Relaxed surfaces of MgAl2Te4 (I-4)

Miller indices refer to the conventional cell with roughly a = 6.1 Å, c = 12.0 Å. A slab's termination, or an adsorbate's site, needn't be the most stable one. Unless it was free, the lattice is the bulk crystal's, which may come from another functional.

A (001) slab (12 Al, 6 Mg and 24 Te atoms), relaxed in r2SCAN+rVV10 with the first 24 atoms held:
42
Lattice="8.7668 0 0 0 8.7668 0 0 0 31.9712" pbc="T T F"
Te 2.088 0.069 11.698
Te 2.295 4.315 11.698
Te 6.472 4.452 11.698
Te 6.679 8.698 11.698
Al 6.575 2.192 13.044
Al 2.192 6.575 13.044
Te 4.315 2.088 14.39
Te 0.069 2.295 14.39
Te 8.698 6.472 14.39
Te 4.452 6.679 14.39
Mg 0 0 15.986
Al 4.383 0 15.986
Al 0 4.383 15.986
Mg 4.383 4.383 15.986
Te 6.472 0.069 17.582
Te 6.679 4.315 17.582
Te 2.088 4.452 17.582
Te 2.295 8.698 17.582
Al 2.192 2.192 18.927
Al 6.575 6.575 18.927
Te 8.698 2.088 20.273
Te 4.452 2.295 20.273
Te 4.315 6.472 20.273
Te 0.069 6.679 20.273
Te 0.013 1.979 8.323
Te 4.37 2.404 8.323
Te 4.403 6.539 8.6
Te 8.748 6.611 8.6
Al 6.575 6.575 9.903
Al 0.106 0.126 10
Mg 4.266 0.288 9.984
Mg 0.117 4.095 9.984
Al 4.277 4.257 10
Mg 0.286 4.501 21.987
Al 4.255 4.489 21.971
Mg 4.098 8.65 21.987
Al 0.128 8.662 21.971
Al 6.575 2.192 22.067
Te 6.613 0.019 23.37
Te 6.538 4.364 23.37
Te 2.401 4.405 23.649
Te 1.982 8.746 23.649

A (100) slab (12 Al, 6 Mg and 24 Te atoms), relaxed in r2SCAN+rVV10 with the first 14 atoms held:
42
Lattice="6.1991 0 0 0 11.7675 0 0 0 33.1608" pbc="T T F"
Te 1.428 4.288 13.506
Te 4.674 7.48 13.603
Mg 0 0 15.031
Al 3.1 2.942 15.031
Al 0 5.884 15.031
Te 1.525 7.48 16.459
Te 4.771 4.288 16.556
Te 4.528 10.171 16.605
Te 1.574 1.596 16.702
Al 3.1 0 18.13
Mg 3.1 5.884 18.13
Al 0 8.826 18.13
Te 4.625 1.596 19.558
Te 1.672 10.171 19.655
Te 4.397 1.366 6.98
Te 1.57 4.432 7.232
Al 3.129 2.838 8.583
Mg 5.816 0.501 9.04
Al 0.375 5.363 9.214
Te 1.485 7.496 10.202
Te 4.633 4.221 10.383
Te 4.536 10.166 10.383
Te 1.646 1.64 10.498
Mg 3.083 5.932 11.939
Al 6.185 8.831 11.936
Al 3.071 11.739 11.919
Te 4.608 1.562 13.364
Te 1.665 10.151 13.463
Te 1.435 4.267 19.697
Te 4.691 7.446 19.797
Mg 0.017 0.048 21.222
Al 3.114 2.947 21.225
Al 0.029 5.855 21.242
Te 1.453 7.524 22.662
Te 4.763 4.283 22.778
Te 4.666 10.104 22.777
Te 1.615 1.613 22.959
Al 2.724 11.247 23.946
Mg 3.483 6.385 24.121
Al 6.17 8.722 24.578
Te 1.53 10.315 25.928
Te 4.901 7.25 26.181

A (211) slab (12 Al, 6 Mg and 24 Te atoms), relaxed in r2SCAN+rVV10 with the first 17 atoms held:
42
Lattice="7.3371 0 0 -0.5193 11.4202 0 0 0 30.3188" pbc="T T F"
Te 3.338 6.542 12.365
Mg 4.718 1.563 12.557
Te 2.067 2.409 12.834
Te 0.802 9.766 13.481
Al 2.1 4.809 13.906
Te 6.909 5.449 14.246
Al 1.05 0.722 14.581
Te 5.957 1.614 15.063
Mg 6.818 8.055 15.255
Te 4.167 8.901 15.532
Te 3.42 4.837 16.179
Al 4.199 11.301 16.605
Te 2.191 0.52 16.945
Al 3.149 7.214 17.279
Te 0.72 8.106 17.762
Mg 2.1 3.127 17.954
Te 6.785 3.972 18.231
Te 4.52 0.776 7.557
Te 3.255 8.335 7.869
Te 2.096 4.114 8.392
Mg 5.518 9.828 8.561
Al 4.155 2.913 8.992
Al 2.727 10.522 9.125
Te 0.319 11.407 9.54
Mg 2.307 6.475 9.758
Te 6.869 7.373 10.179
Te 6.045 3.281 10.725
Al 6.712 9.752 11.348
Te 4.12 10.369 11.488
Al 5.747 5.643 11.894
Te 5.484 11.338 18.879
Al 6.873 6.351 19.367
Te 4.322 7.011 19.615
Al 5.773 2.289 20.008
Te 3.315 3.199 20.505
Mg 4.347 9.577 20.79
Te 1.656 10.346 20.95
Al 1.684 1.382 21.358
Te 0.698 6.297 21.668
Al 0.005 8.685 22.148
Te 6.883 2.246 22.341
Te 5.349 9.522 23.316

A (102) slab (16 Al, 8 Mg and 32 Te atoms), relaxed in r2SCAN+rVV10 with the first 20 atoms held:
56
Lattice="6.1991 0 0 0 17.0935 0 0 0 29.5388" pbc="T T F"
Te 1.574 7.987 11.71
Te 4.528 1.364 13.595
Te 4.771 9.947 13.561
Mg 0 3.605 13.669
Te 4.625 5.916 13.676
Al 0 12.151 13.669
Al 0 16.425 13.669
Te 4.674 14.286 13.844
Te 1.428 7.663 15.729
Te 1.672 16.245 15.695
Al 3.1 1.357 15.803
Al 3.1 5.63 15.803
Mg 3.1 9.903 15.803
Te 1.525 12.215 15.81
Te 1.574 3.491 15.978
Te 4.771 5.45 17.829
Al 0 7.655 17.937
Al 0 11.929 17.937
Te 4.528 13.961 17.863
Mg 0 16.202 17.937
Te 1.755 12.483 6.703
Te 1.181 3.95 7.013
Te 1.489 8.262 6.971
Te 1.432 16.624 7.229
Al 2.622 10.297 7.772
Al 2.777 14.488 7.802
Mg 2.696 1.976 7.903
Al 0.053 3.905 9.28
Te 4.489 5.869 9.257
Mg 0.064 8.047 9.286
Te 4.831 14.359 9.331
Te 4.612 10.438 9.432
Al 6.132 16.662 9.429
Te 4.718 1.714 9.725
Te 1.642 3.701 11.406
Te 1.424 12.138 11.439
Al 3.125 5.871 11.489
Al 3.105 10.101 11.549
Te 1.521 16.668 11.524
Mg 3.098 14.356 11.582
Te 4.587 1.392 17.967
Te 4.665 9.772 18.149
Te 1.516 3.141 19.87
Te 1.667 11.75 19.938
Al 3.095 0.968 20.108
Mg 3.068 5.424 20.05
Te 1.583 7.768 20.066
Al 3.173 13.962 20.177
Te 1.497 16.033 20.295
Al 5.774 3.103 21.502
Al 5.866 7.579 21.773
Mg 5.74 11.706 21.752
Te 4.592 1.028 22.237
Te 4.702 5.308 22.379
Te 4.362 13.899 22.396
Te 4.805 9.421 22.982
